Relaxed crystal structures

Nb2SiTe4 (P21/c), relaxed in r2SCAN+rVV10:
{"group": "P2_1/c", "cell": {"a": 6.36, "b": 7.924, "c": 15.003, "beta": 106.88}, "sites": [["Nb", "4e", 0.6464, 0.2876, 0.2499], ["Nb", "4e", 0.8533, 0.9633, 0.2503], ["Si", "4e", 0.7501, 0.6255, 0.2497], ["Te", "4e", 0.0631, 0.2347, 0.381], ["Te", "4e", 0.8844, 0.233, 0.1192], ["Te", "4e", 0.6155, 0.0176, 0.3812], ["Te", "4e", 0.4362, 0.0171, 0.1193]]}

TaNbSiTe4 (P21/c), relaxed in r2SCAN+rVV10:
{"group": "P2_1/c", "cell": {"a": 15.129, "b": 7.891, "c": 6.355, "beta": 106.13}, "sites": [["Nb", "4e", 0.0002, 0.162, 0.8965], ["Ta", "4e", 0.5002, 0.1609, 0.896], ["Si", "2c", 0, 0.5, 0], ["Si", "2d", 0.5, 0.5, 0], ["Te", "4e", 0.1299, 0.1092, 0.3096], ["Te", "4e", 0.8707, 0.1094, 0.1382], ["Te", "4e", 0.6299, 0.1112, 0.3097], ["Te", "4e", 0.3706, 0.1113, 0.1381]]}

Nb2MoSiTe6 (Pnma), relaxed in r2SCAN+rVV10:
{"group": "Pnma", "cell": {"a": 6.3, "b": 14.422, "c": 11.404}, "sites": [["Nb", "4c", 0.2979, 0.25, 0.3133], ["Nb", "4c", 0.5215, 0.25, 0.5364], ["Mo", "4c", -0.0005, 0.25, 0.6644], ["Si", "4c", 0.9049, 0.25, 0.4264], ["Te", "8d", 0.627, 0.1198, 0.347], ["Te", "8d", 0.1806, 0.1235, 0.5049], ["Te", "8d", 0.6808, 0.121, 0.688]]}

NbReTe4 (Pmma), relaxed in r2SCAN+rVV10:
{"group": "Pmma", "cell": {"a": 14.31, "b": 7.132, "c": 6.156}, "sites": [["Nb", "2e", 0.25, 0, 0.3444], ["Nb", "2f", 0.25, 0.5, 0.318], ["Re", "4k", 0.25, 0.2316, 0.8483], ["Te", "4i", 0.1218, 0, 0.6761], ["Te", "4j", 0.1335, 0.5, 0.6816], ["Te", "8l", 0.1197, 0.2481, 0.1657]]}

TaNbSiTe4 (P21/c), relaxed in r2SCAN+rVV10:
{"group": "P2_1/c", "cell": {"a": 30.276, "b": 7.891, "c": 6.353, "beta": 106.14}, "sites": [["Nb", "4e", 0.125, 0.162, 0.8976], ["Nb", "4e", 0.1248, 0.838, 0.1047], ["Ta", "4e", 0.375, 0.1609, 0.8972], ["Ta", "4e", 0.3748, 0.8391, 0.1052], ["Si", "4e", 0.1249, 0.5, 0.0011], ["Si", "4e", 0.3749, 0.5, 0.0012], ["Te", "4e", 0.1898, 0.1093, 0.3108], ["Te", "4e", 0.06, 0.8907, 0.6915], ["Te", "4e", 0.0603, 0.1094, 0.1392], ["Te", "4e", 0.1895, 0.8906, 0.863], ["Te", "4e", 0.4399, 0.1112, 0.3109], ["Te", "4e", 0.31, 0.8888, 0.6914], ["Te", "4e", 0.3102, 0.1113, 0.1392], ["Te", "4e", 0.4396, 0.8887, 0.8632]]}

Nb3F8 (P-3m1), relaxed in r2SCAN+rVV10:
{"group": "P-3m1", "cell": {"a": 5.914, "c": 9.839}, "sites": [["Nb", "6i", 0.522, 0.478, 0.2498], ["F", "2d", "2/3", "1/3", 0.4086], ["F", "2d", "1/3", "2/3", 0.1382], ["F", "6i", 0.1741, 0.8259, 0.36], ["F", "6i", 0.8257, 0.1743, 0.1128]]}

TaNbSiTe4 (P21), relaxed in r2SCAN+rVV10:
{"group": "P2_1", "cell": {"a": 6.351, "b": 7.896, "c": 15.047, "beta": 106.9}, "sites": [["Nb", "2a", 0.6465, 0.2876, -0.0001], ["Nb", "2a", 0.8533, 0.963, 0.0003], ["Si", "2a", 0.7501, 0.6253, 0.9997], ["Te", "2a", 0.0637, 0.2346, 0.1309], ["Te", "2a", 0.8841, 0.2328, 0.8693], ["Te", "2a", 0.6156, 0.0174, 0.131], ["Te", "2a", 0.4356, 0.0169, 0.8694], ["Ta", "2a", 0.354, 0.7135, 0.5001], ["Ta", "2a", 0.1462, 0.0359, 0.4998], ["Si", "2a", 0.25, 0.3747, 0.5003], ["Te", "2a", 0.9362, 0.7637, 0.369], ["Te", "2a", 0.1159, 0.7653, 0.6308], ["Te", "2a", 0.3842, 0.9845, 0.3689], ["Te", "2a", 0.5645, 0.985, 0.6307]]}

TaNbSiTe4 (P21/c), relaxed in r2SCAN+rVV10:
{"group": "P2_1/c", "cell": {"a": 6.352, "b": 7.896, "c": 15.05, "beta": 106.91}, "sites": [["Nb", "4e", 0.6462, 0.2879, 0.2499], ["Ta", "4e", 0.8535, 0.9645, 0.2502], ["Si", "4e", 0.7497, 0.6261, 0.2497], ["Te", "4e", 0.0647, 0.2363, 0.3807], ["Te", "4e", 0.8853, 0.2346, 0.1195], ["Te", "4e", 0.6172, 0.0172, 0.3812], ["Te", "4e", 0.4365, 0.0167, 0.1192]]}
